Relaxed structures from a DFT study of Al(CH3)2F adsorbed on Mo(321)

They can include metastable forms and reference structures, such as a clean host or a free molecule. Learned potentials proposed many of the starting structures, and made any amorphous part.

A slab (AlC2FH6Mo66), relaxed in rev-vdW-DF2 with the first 30 atoms held:
76
Lattice="9.9571 0 0 -1.9914 11.1768 0 0 0 25" pbc="T T F"
Mo 0 0 6
Mo 7.966 1.863 6
Mo 5.974 3.726 6
Mo 3.983 5.588 6
Mo 1.991 7.451 6
Mo 0 9.314 6
Mo 2.987 0.532 6.841
Mo 0.996 2.395 6.841
Mo 8.961 4.258 6.841
Mo 6.97 6.121 6.841
Mo 4.978 7.983 6.841
Mo 2.987 9.846 6.841
Mo 5.974 1.065 7.683
Mo 3.983 2.927 7.683
Mo 1.991 4.79 7.683
Mo 0 6.653 7.683
Mo 7.966 8.516 7.683
Mo 5.974 10.379 7.683
Mo 8.961 1.597 8.525
Mo 6.97 3.46 8.525
Mo 4.978 5.322 8.525
Mo 2.987 7.185 8.525
Mo 0.996 9.048 8.525
Mo -0.996 10.911 8.525
Mo 3.983 0.266 9.366
Mo 1.991 2.129 9.366
Mo 0 3.992 9.366
Mo 7.966 5.854 9.366
Mo 5.974 7.717 9.366
Mo 3.983 9.58 9.366
Mo 6.994 0.792 10.217
Mo 5.001 2.656 10.213
Mo 3.008 4.516 10.216
Mo 1.008 6.378 10.218
Mo -0.975 8.236 10.208
Mo 6.997 10.109 10.216
Mo 0.041 1.307 11.066
Mo 8.012 3.173 11.074
Mo 6.022 5.033 11.071
Mo 4.021 6.887 11.059
Mo 2.032 8.748 11.074
Mo 0.046 10.61 11.077
Mo 3.023 1.837 11.899
Mo 1.025 3.704 11.91
Mo -0.962 5.575 11.922
Mo 6.99 7.435 11.86
Mo 5.008 9.299 11.895
Mo 3.024 11.162 11.905
Mo 7.989 0.522 12.77
Mo 6.01 2.385 12.762
Mo 4.016 4.237 12.77
Mo 2.011 6.085 12.773
Mo 0.002 7.968 12.806
Mo 7.976 9.83 12.755
Mo 0.968 1.072 13.474
Mo 8.953 2.964 13.495
Mo 6.968 4.824 13.489
Mo 4.962 6.663 13.461
Mo 2.964 8.517 13.47
Mo 0.963 10.384 13.504
Mo 3.97 1.569 14.216
Mo 1.985 3.415 14.229
Mo 5.921 9.054 14.201
Mo 3.962 10.898 14.22
Mo 0.095 5.277 14.315
Mo 7.926 7.188 14.278
Al 0.244 8.046 15.583
F 0.655 6.333 16.107
H 7.232 7.352 16.369
C 8.21 7.902 16.457
H 0.894 10.314 16.701
H 7.962 8.932 16.755
H 2.219 9.141 16.839
C 1.123 9.251 16.881
H -1.267 7.397 17.314
H 0.793 9.002 17.904

A slab (AlC2FH6Mo66), relaxed in rev-vdW-DF2 with the first 30 atoms held:
76
Lattice="9.9571 0 0 -1.9914 11.1768 0 0 0 25" pbc="T T F"
Mo 0 0 6
Mo 7.966 1.863 6
Mo 5.974 3.726 6
Mo 3.983 5.588 6
Mo 1.991 7.451 6
Mo 0 9.314 6
Mo 2.987 0.532 6.841
Mo 0.996 2.395 6.841
Mo 8.961 4.258 6.841
Mo 6.97 6.121 6.841
Mo 4.978 7.983 6.841
Mo 2.987 9.846 6.841
Mo 5.974 1.065 7.683
Mo 3.983 2.927 7.683
Mo 1.991 4.79 7.683
Mo 0 6.653 7.683
Mo 7.966 8.516 7.683
Mo 5.974 10.379 7.683
Mo 8.961 1.597 8.525
Mo 6.97 3.46 8.525
Mo 4.978 5.322 8.525
Mo 2.987 7.185 8.525
Mo 0.996 9.048 8.525
Mo -0.996 10.911 8.525
Mo 3.983 0.266 9.366
Mo 1.991 2.129 9.366
Mo 0 3.992 9.366
Mo 7.966 5.854 9.366
Mo 5.974 7.717 9.366
Mo 3.983 9.58 9.366
Mo 6.991 0.79 10.216
Mo 4.991 2.652 10.218
Mo 3.008 4.51 10.208
Mo 1.022 6.384 10.216
Mo -0.972 8.243 10.217
Mo 6.992 10.107 10.213
Mo 0.047 1.307 11.071
Mo 8.004 3.161 11.059
Mo 6.015 5.022 11.074
Mo 4.028 6.884 11.077
Mo 2.032 8.758 11.066
Mo 0.046 10.624 11.074
Mo 3.021 1.85 11.921
Mo 1.016 3.71 11.86
Mo -0.966 5.574 11.895
Mo 7.007 7.436 11.906
Mo 5.015 9.288 11.899
Mo 3.016 11.155 11.91
Mo 7.999 0.511 12.77
Mo 5.994 2.36 12.773
Mo 3.985 4.242 12.808
Mo 2.002 6.105 12.754
Mo 0.023 7.973 12.769
Mo 8.002 9.836 12.763
Mo 0.994 1.099 13.489
Mo 8.945 2.939 13.461
Mo 6.946 4.79 13.471
Mo 4.947 6.659 13.503
Mo 2.959 8.524 13.474
Mo 0.987 10.414 13.494
Mo -0.053 5.329 14.201
Mo 7.945 7.171 14.22
Mo 5.962 9.02 14.216
Mo 3.977 10.865 14.229
Mo 4.077 1.55 14.315
Mo 1.954 3.461 14.279
Al 4.231 4.316 15.587
F 4.638 2.6 16.106
H 1.26 3.645 16.377
C 2.242 4.184 16.458
H 4.895 6.572 16.726
H 2.007 5.219 16.752
H 6.22 5.394 16.837
C 5.124 5.506 16.89
H 2.722 3.678 17.315
H 4.804 5.244 17.914

A slab (AlC2FH6Mo66), relaxed in rev-vdW-DF2 with the first 30 atoms held:
76
Lattice="9.9571 0 0 -1.9914 11.1768 0 0 0 25" pbc="T T F"
Mo 0 0 6
Mo 7.966 1.863 6
Mo 5.974 3.726 6
Mo 3.983 5.588 6
Mo 1.991 7.451 6
Mo 0 9.314 6
Mo 2.987 0.532 6.841
Mo 0.996 2.395 6.841
Mo 8.961 4.258 6.841
Mo 6.97 6.121 6.841
Mo 4.978 7.983 6.841
Mo 2.987 9.846 6.841
Mo 5.974 1.065 7.683
Mo 3.983 2.927 7.683
Mo 1.991 4.79 7.683
Mo 0 6.653 7.683
Mo 7.966 8.516 7.683
Mo 5.974 10.379 7.683
Mo 8.961 1.597 8.525
Mo 6.97 3.46 8.525
Mo 4.978 5.322 8.525
Mo 2.987 7.185 8.525
Mo 0.996 9.048 8.525
Mo -0.996 10.911 8.525
Mo 3.983 0.266 9.366
Mo 1.991 2.129 9.366
Mo 0 3.992 9.366
Mo 7.966 5.854 9.366
Mo 5.974 7.717 9.366
Mo 3.983 9.58 9.366
Mo 6.992 0.793 10.213
Mo 5 2.653 10.216
Mo 2.999 4.515 10.218
Mo 1.016 6.373 10.207
Mo -0.969 8.247 10.216
Mo 6.994 10.106 10.217
Mo 0.046 1.31 11.074
Mo 8.013 3.17 11.071
Mo 6.012 5.024 11.059
Mo 4.023 6.885 11.074
Mo 2.037 8.747 11.077
Mo 0.041 10.621 11.066
Mo 3.016 1.841 11.91
Mo 1.029 3.713 11.922
Mo -0.976 5.572 11.859
Mo 6.999 7.437 11.895
Mo 5.016 9.299 11.905
Mo 3.023 11.151 11.899
Mo 8.002 0.522 12.763
Mo 6.008 2.373 12.77
Mo 4.003 4.223 12.773
Mo 1.994 6.104 12.806
Mo 0.01 7.967 12.755
Mo 7.989 9.836 12.769
Mo 0.987 1.1 13.494
Mo 8.959 2.961 13.489
Mo 6.955 4.801 13.461
Mo 4.955 6.654 13.471
Mo 2.955 8.521 13.505
Mo 0.968 10.386 13.474
Mo 3.977 1.551 14.229
Mo 7.913 7.191 14.201
Mo 5.953 9.034 14.219
Mo 3.97 10.882 14.217
Mo 2.087 3.413 14.314
Mo -0.039 5.327 14.279
Al 2.241 6.18 15.581
F 2.653 4.469 16.105
H -0.731 5.476 16.371
C 0.245 6.03 16.458
H 2.868 8.443 16.723
H -0.004 7.059 16.759
H 4.209 7.286 16.844
C 3.112 7.38 16.889
H 0.73 5.524 17.312
H 2.787 7.114 17.91

A slab (AlC2FH6Mo66), relaxed in rev-vdW-DF2 with the first 30 atoms held:
76
Lattice="9.9571 0 0 -1.9914 11.1768 0 0 0 25" pbc="T T F"
Mo 0 0 6
Mo 7.966 1.863 6
Mo 5.974 3.726 6
Mo 3.983 5.588 6
Mo 1.991 7.451 6
Mo 0 9.314 6
Mo 2.987 0.532 6.841
Mo 0.996 2.395 6.841
Mo 8.961 4.258 6.841
Mo 6.97 6.121 6.841
Mo 4.978 7.983 6.841
Mo 2.987 9.846 6.841
Mo 5.974 1.065 7.683
Mo 3.983 2.927 7.683
Mo 1.991 4.79 7.683
Mo 0 6.653 7.683
Mo 7.966 8.516 7.683
Mo 5.974 10.379 7.683
Mo 8.961 1.597 8.525
Mo 6.97 3.46 8.525
Mo 4.978 5.322 8.525
Mo 2.987 7.185 8.525
Mo 0.996 9.048 8.525
Mo -0.996 10.911 8.525
Mo 3.983 0.266 9.366
Mo 1.991 2.129 9.366
Mo 0 3.992 9.366
Mo 7.966 5.854 9.366
Mo 5.974 7.717 9.366
Mo 3.983 9.58 9.366
Mo 6.99 0.791 10.215
Mo 5.001 2.656 10.215
Mo 3.009 4.521 10.219
Mo 1.016 6.373 10.216
Mo -0.976 8.239 10.198
Mo 6.992 10.106 10.213
Mo 0.043 1.306 11.061
Mo 8.006 3.171 11.071
Mo 6.018 5.037 11.075
Mo 4.02 6.9 11.084
Mo 2.042 8.742 11.071
Mo 0.045 10.615 11.066
Mo 3.026 1.845 11.893
Mo 1.034 3.7 11.907
Mo -0.976 5.569 11.893
Mo 7 7.44 11.883
Mo 5.008 9.292 11.914
Mo 3.023 11.146 11.91
Mo 0 7.957 12.732
Mo 7.976 9.832 12.744
Mo 7.988 0.527 12.764
Mo 6.001 2.384 12.763
Mo 4.024 4.242 12.777
Mo 2.013 6.091 12.797
Mo 0.964 1.076 13.477
Mo 8.935 2.931 13.481
Mo 6.981 4.84 13.484
Mo 4.992 6.67 13.486
Mo 0.953 10.395 13.461
Mo 2.939 8.496 13.575
Mo 3.954 1.582 14.215
Mo 2.005 3.39 14.231
Mo 5.964 9.047 14.213
Mo 3.979 10.922 14.213
Mo 0.059 5.248 14.29
Mo 7.982 7.243 14.293
Al 0.722 7.638 15.351
H 3.18 8.821 15.842
F -0.912 8.113 16.04
C 2.244 8.467 16.348
H -0.219 4.933 16.55
C 0.55 5.741 16.47
H 1.528 5.316 16.742
H 1.855 9.359 16.865
H 2.607 7.738 17.093
H 0.253 6.433 17.279

A slab (AlC2FH6Mo66), relaxed in rev-vdW-DF2 with the first 30 atoms held:
76
Lattice="9.9571 0 0 -1.9914 11.1768 0 0 0 25" pbc="T T F"
Mo 0 0 6
Mo 7.966 1.863 6
Mo 5.974 3.726 6
Mo 3.983 5.588 6
Mo 1.991 7.451 6
Mo 0 9.314 6
Mo 2.987 0.532 6.841
Mo 0.996 2.395 6.841
Mo 8.961 4.258 6.841
Mo 6.97 6.121 6.841
Mo 4.978 7.983 6.841
Mo 2.987 9.846 6.841
Mo 5.974 1.065 7.683
Mo 3.983 2.927 7.683
Mo 1.991 4.79 7.683
Mo 0 6.653 7.683
Mo 7.966 8.516 7.683
Mo 5.974 10.379 7.683
Mo 8.961 1.597 8.525
Mo 6.97 3.46 8.525
Mo 4.978 5.322 8.525
Mo 2.987 7.185 8.525
Mo 0.996 9.048 8.525
Mo -0.996 10.911 8.525
Mo 3.983 0.266 9.366
Mo 1.991 2.129 9.366
Mo 0 3.992 9.366
Mo 7.966 5.854 9.366
Mo 5.974 7.717 9.366
Mo 3.983 9.58 9.366
Mo 6.993 0.788 10.219
Mo 5.004 2.651 10.214
Mo 3.011 4.516 10.198
Mo 1.021 6.382 10.217
Mo -0.978 8.242 10.213
Mo 6.99 10.099 10.217
Mo 0.044 1.304 11.064
Mo 8.006 3.173 11.072
Mo 6.016 5.039 11.079
Mo 4.031 6.889 11.073
Mo 2.034 8.76 11.07
Mo 0.043 10.623 11.072
Mo 3.036 1.832 11.905
Mo 1.032 3.706 11.889
Mo -0.952 5.569 11.906
Mo 7.006 7.413 11.928
Mo 5.018 9.273 11.917
Mo 3.024 11.156 11.906
Mo 3.991 4.245 12.72
Mo 2.006 6.117 12.748
Mo 7.993 0.514 12.777
Mo 6 2.374 12.77
Mo 0.021 7.982 12.764
Mo 7.996 9.838 12.768
Mo 0.987 1.075 13.486
Mo 8.979 2.904 13.457
Mo 2.943 8.558 13.47
Mo 0.973 10.422 13.499
Mo 6.989 4.788 13.574
Mo 4.926 6.651 13.599
Mo 1.963 3.469 14.195
Mo 0.02 5.329 14.207
Mo 7.985 7.21 14.228
Mo 5.965 9.041 14.225
Mo 3.956 10.901 14.23
Mo 4.041 1.586 14.279
Al 4.926 4.386 15.301
H 7.832 4.018 15.605
H 4.079 7.069 15.615
C 6.806 4.067 16.043
F 4.073 2.956 16.056
C 4.221 6.084 16.144
H 6.653 3.052 16.447
H 3.195 5.86 16.482
H 6.889 4.793 16.868
H 4.859 6.327 17.01
